Relaxed structures: amorphous Si0.6Y0.4O1.31N0.33 on 4H-SiC

The learned potential PET-MAD made the insulator by melting and quenching. DFT then relaxed each cell, the stacks only partly.

A periodic stack with two interfaces, and hydrogen caps where the channel is cut (C120H24N16O60Si144Y16), relaxed in r2SCAN:
380
Lattice="9.2284 5.328 0 -9.2284 5.328 0 0 0 44.9693" pbc="T T T"
Si 0 0.046 0.024
Si 1.515 2.686 0.039
Si -3.091 5.309 -0.004
Si -1.577 7.959 0.008
Si -1.545 2.66 0.131
C 7.677 4.441 0.543
C 1.549 4.474 0.544
C -4.645 4.41 0.559
C 4.611 4.43 0.633
C -6.181 7.08 0.578
C -0.016 7.11 0.633
C 3.023 7.111 0.576
C 6.121 7.095 0.631
C 0.001 1.79 0.714
C -1.546 4.438 0.67
C -7.713 4.456 0.658
C -3.102 7.088 0.66
Si -7.693 4.445 2.526
Si -4.62 4.434 2.496
Si -1.538 4.444 2.532
Si 4.615 4.437 2.507
Si 7.685 4.437 2.491
Si 1.543 4.451 2.491
Si -6.159 7.094 2.497
Si -3.08 7.101 2.518
Si -0.001 7.104 2.514
Si 3.063 7.104 2.495
Si 6.142 7.101 2.523
Si 0.007 1.775 2.558
C -1.538 0.888 3.142
C 1.538 0.888 3.142
C -6.152 3.552 3.142
C -3.076 3.552 3.142
C 0 3.552 3.142
C 3.076 3.552 3.142
C 6.152 3.552 3.142
C -4.614 6.216 3.142
C -1.538 6.216 3.142
C 1.538 6.216 3.142
C 4.614 6.216 3.142
C 0 8.88 3.142
Si -1.538 0.888 5.036
Si 1.538 0.888 5.036
Si -6.152 3.552 5.036
Si -3.076 3.552 5.036
Si 0 3.552 5.036
Si 3.076 3.552 5.036
Si 6.152 3.552 5.036
Si -4.614 6.216 5.036
Si -1.538 6.216 5.036
Si 1.538 6.216 5.036
Si 4.614 6.216 5.036
Si 0 8.88 5.036
C -3.076 1.776 5.666
C 0 1.776 5.666
C 3.076 1.776 5.666
C -7.69 4.44 5.666
C -4.614 4.44 5.666
C -1.538 4.44 5.666
C 1.538 4.44 5.666
C 4.614 4.44 5.666
C 7.69 4.44 5.666
C -3.076 7.104 5.666
C 0 7.104 5.666
C 3.076 7.104 5.666
Si -3.076 1.776 7.554
Si 0 1.776 7.554
Si 3.076 1.776 7.554
Si -7.69 4.44 7.554
Si -4.614 4.44 7.554
Si -1.538 4.44 7.554
Si 1.538 4.44 7.554
Si 4.614 4.44 7.554
Si 7.69 4.44 7.554
Si -3.076 7.104 7.554
Si 0 7.104 7.554
Si 3.076 7.104 7.554
C 0 0 8.178
C -4.614 2.664 8.178
C -1.538 2.664 8.178
C 1.538 2.664 8.178
C 4.614 2.664 8.178
C -6.152 5.328 8.178
C -3.076 5.328 8.178
C 0 5.328 8.178
C 3.076 5.328 8.178
C 6.152 5.328 8.178
C -1.538 7.992 8.178
C 1.538 7.992 8.178
Si 0 0 10.071
Si -4.614 2.664 10.071
Si -1.538 2.664 10.071
Si 1.538 2.664 10.071
Si 4.614 2.664 10.071
Si -6.152 5.328 10.071
Si -3.076 5.328 10.071
Si 0 5.328 10.071
Si 3.076 5.328 10.071
Si 6.152 5.328 10.071
Si -1.538 7.992 10.071
Si 1.538 7.992 10.071
C -3.076 1.776 10.702
C 0 1.776 10.702
C 3.076 1.776 10.702
C -7.69 4.44 10.702
C -4.614 4.44 10.702
C -1.538 4.44 10.702
C 1.538 4.44 10.702
C 4.614 4.44 10.702
C 7.69 4.44 10.702
C -3.076 7.104 10.702
C 0 7.104 10.702
C 3.076 7.104 10.702
H -3.076 1.776 11.772
H 0 1.776 11.772
H 3.076 1.776 11.772
H -7.69 4.44 11.772
H -4.614 4.44 11.772
H -1.538 4.44 11.772
H 1.538 4.44 11.772
H 4.614 4.44 11.772
H 7.69 4.44 11.772
H -3.076 7.104 11.772
H 0 7.104 11.772
H 3.076 7.104 11.772
H -3.076 1.776 15.632
H 0 1.776 15.632
H 3.076 1.776 15.632
H -7.69 4.44 15.632
H -4.614 4.44 15.632
H -1.538 4.44 15.632
H 1.538 4.44 15.632
H 4.614 4.44 15.632
H 7.69 4.44 15.632
H -3.076 7.104 15.632
H 0 7.104 15.632
H 3.076 7.104 15.632
C -3.076 1.776 16.702
C 0 1.776 16.702
C 3.076 1.776 16.702
C -7.69 4.44 16.702
C -4.614 4.44 16.702
C -1.538 4.44 16.702
C 1.538 4.44 16.702
C 4.614 4.44 16.702
C 7.69 4.44 16.702
C -3.076 7.104 16.702
C 0 7.104 16.702
C 3.076 7.104 16.702
Si 0 0 17.333
Si -4.614 2.664 17.333
Si -1.538 2.664 17.333
Si 1.538 2.664 17.333
Si 4.614 2.664 17.333
Si -6.152 5.328 17.333
Si -3.076 5.328 17.333
Si 0 5.328 17.333
Si 3.076 5.328 17.333
Si 6.152 5.328 17.333
Si -1.538 7.992 17.333
Si 1.538 7.992 17.333
C 0 0 19.227
C -4.614 2.664 19.227
C -1.538 2.664 19.227
C 1.538 2.664 19.227
C 4.614 2.664 19.227
C -6.152 5.328 19.227
C -3.076 5.328 19.227
C 0 5.328 19.227
C 3.076 5.328 19.227
C 6.152 5.328 19.227
C -1.538 7.992 19.227
C 1.538 7.992 19.227
Si -3.076 1.776 19.85
Si 0 1.776 19.85
Si 3.076 1.776 19.85
Si -7.69 4.44 19.85
Si -4.614 4.44 19.85
Si -1.538 4.44 19.85
Si 1.538 4.44 19.85
Si 4.614 4.44 19.85
Si 7.69 4.44 19.85
Si -3.076 7.104 19.85
Si 0 7.104 19.85
Si 3.076 7.104 19.85
C -3.076 1.776 21.738
C 0 1.776 21.738
C 3.076 1.776 21.738
C -7.69 4.44 21.738
C -4.614 4.44 21.738
C -1.538 4.44 21.738
C 1.538 4.44 21.738
C 4.614 4.44 21.738
C 7.69 4.44 21.738
C -3.076 7.104 21.738
C 0 7.104 21.738
C 3.076 7.104 21.738
Si -1.538 0.888 22.369
Si 1.538 0.888 22.369
Si -6.152 3.552 22.369
Si -3.076 3.552 22.369
Si 0 3.552 22.369
Si 3.076 3.552 22.369
Si 6.152 3.552 22.369
Si -4.614 6.216 22.369
Si -1.538 6.216 22.369
Si 1.538 6.216 22.369
Si 4.614 6.216 22.369
Si 0 8.88 22.369
C -1.538 0.888 24.262
C 1.538 0.888 24.262
C -6.152 3.552 24.262
C -3.076 3.552 24.262
C 0 3.552 24.262
C 3.076 3.552 24.262
C 6.152 3.552 24.262
C -4.614 6.216 24.262
C -1.538 6.216 24.262
C 1.538 6.216 24.262
C 4.614 6.216 24.262
C 0 8.88 24.262
Si -3.067 1.77 24.864
Si 0.006 1.772 24.891
Si -7.681 4.442 24.92
Si -1.544 4.426 24.901
Si 1.534 4.439 24.912
Si 4.616 4.444 24.92
Si -4.615 4.454 24.89
Si -6.152 7.094 24.895
Si -3.087 7.109 24.883
Si 0.012 7.103 24.891
Si 3.084 7.104 24.879
Si -1.534 9.764 24.888
C 3.124 7.113 26.744
C 6.187 7.08 26.705
C 0.031 1.762 26.775
C -7.657 4.438 26.846
C -1.549 4.406 26.809
C 1.53 4.439 26.845
C -4.6 4.477 26.759
C -6.151 7.089 26.77
C -3.092 7.127 26.767
C 0.043 7.097 26.789
C -1.515 9.751 26.77
C 4.619 4.453 26.865
Si -4.532 2.689 27.313
Si -1.521 7.967 27.349
Si -1.533 2.586 27.417
Si 1.561 2.638 27.397
Si 4.571 2.659 27.416
Si -0.036 5.324 27.408
Si -3.075 5.357 27.378
Si 3.071 5.374 27.438
Si 6.198 5.354 27.41
Si 1.622 7.985 27.396
Si 0.02 10.643 27.402
Si -6.102 5.326 27.545
O -4.303 2.821 28.867
O -1.443 2.286 29.035
O 6.426 5.413 29.036
O -2.972 5.563 29.042
O -1.523 7.755 28.985
O 1.701 2.554 29.076
O 4.343 2.628 29.097
O 9.146 5.32 29.063
O -0.29 5.353 29.068
O 2.913 5.545 29.058
O 1.826 7.957 29.058
N -5.976 5.47 29.265
Si -6.218 7.053 29.827
Si -1.594 6.011 29.961
Si 7.884 6.087 29.975
Si 2.561 6.786 30.105
Y -4.22 4.011 30.518
Y 0.155 8.696 30.645
Y -3.163 8.789 30.552
Y 0.225 3.657 30.82
O -1.833 4.714 31.007
N 3.897 7.243 31.044
N 7.626 4.793 31.115
N 1.221 6.514 31.084
O -0.664 1.742 31.22
O -1.509 7.123 31.212
N 2.779 1.982 31.494
N 4.397 4.392 31.886
Si 4.185 6.034 32.198
O -3.885 7.244 32.158
Si 3.991 2.841 32.392
N 0.817 9.669 32.546
Si 1.264 5.98 32.665
O -3.701 4.081 32.84
N 0.587 4.473 32.876
Y 8.081 5.777 33.031
O 5.481 6.619 33.085
Y -2.204 5.927 33.179
O 2.857 6.124 33.248
Y -6.888 5.753 33.292
Si -3.369 2.762 33.729
O 0.569 7.119 33.756
Si 0.494 8.786 33.949
O -1.8 2.517 34.023
O 3.581 2.564 34.01
O 0.793 1.252 34.465
Y 0.062 3.402 34.728
N -0.956 9.318 34.662
O -3.332 6.839 34.933
O 1.801 9.118 34.93
O -4.318 2.908 35.062
O -1.125 5.176 35.133
Y 2.756 7.003 35.294
Si -4.824 7.227 35.283
O -5.815 6.012 35.745
O 3.364 5.028 35.905
O 5.989 4.67 36.115
Si -1.702 9.461 36.145
Y -7.852 5.421 36.44
Si -4.128 3.147 36.72
O 4.38 2.771 36.751
Si 4.524 4.452 36.79
Y -0.965 6.21 36.917
O -2.841 2.139 36.973
O -0.102 2.54 37.044
O 8.271 5.461 36.985
O 1.259 6.665 36.979
O -3.675 4.6 37.233
N 3.598 7.983 37.2
O -1.454 8.316 37.241
Si -1.416 1.675 37.503
Si 2.175 7.63 37.986
O 1.23 8.932 38.131
Y -4.85 6.143 38.161
O 4.468 5.006 38.342
N -7.208 6.198 38.544
O -0.457 4.816 38.856
O -2.565 6.377 38.859
N -1.362 1.469 39.178
Y 0.884 2.794 39.188
Y -0.376 9.816 39.248
O 2.593 6.796 39.358
Si 3.442 5.431 39.544
O 2.448 4.189 39.808
Si -1.687 5.235 39.763
O -5.332 5.104 40.18
Si -6.901 5.656 40.158
Si -2.704 7.509 40.203
O -1.967 8.892 40.181
O -2.481 3.869 40.257
O -4.296 7.632 40.289
Si -1.982 2.27 40.499
N 1.304 9.85 40.911
O 2.103 1.739 40.989
O 4.271 5.49 41.001
N -1.733 6.32 41.068
O -0.477 2.396 41.268
O 5.944 7.222 41.398
Y 3.453 3.261 41.709
Y -4.278 4.188 41.869
Si 4.837 6.215 42.424
Si 1.384 9.827 42.571
Si -1.631 6.186 42.746
Si -0.012 1.919 42.769
O -6.299 5.018 43.233
N 0.222 0.275 43.263
O 1.311 2.753 43.334
N -2.984 5.289 43.267
O 3.424 5.414 43.255
O 5.995 5.435 43.289
O -0.253 5.46 43.321
O 4.524 7.731 43.262
O 1.297 8.352 43.325
O -1.611 7.716 43.355
O -4.673 7.937 43.361
O -1.359 2.499 43.492
Si -6.191 5.291 44.923
Si 3.127 5.341 44.897
Si 6.121 5.32 44.936
Si 1.467 8.041 44.949
Si -0.036 5.342 44.959
Si 4.574 7.943 44.964
Si -4.619 7.971 44.952
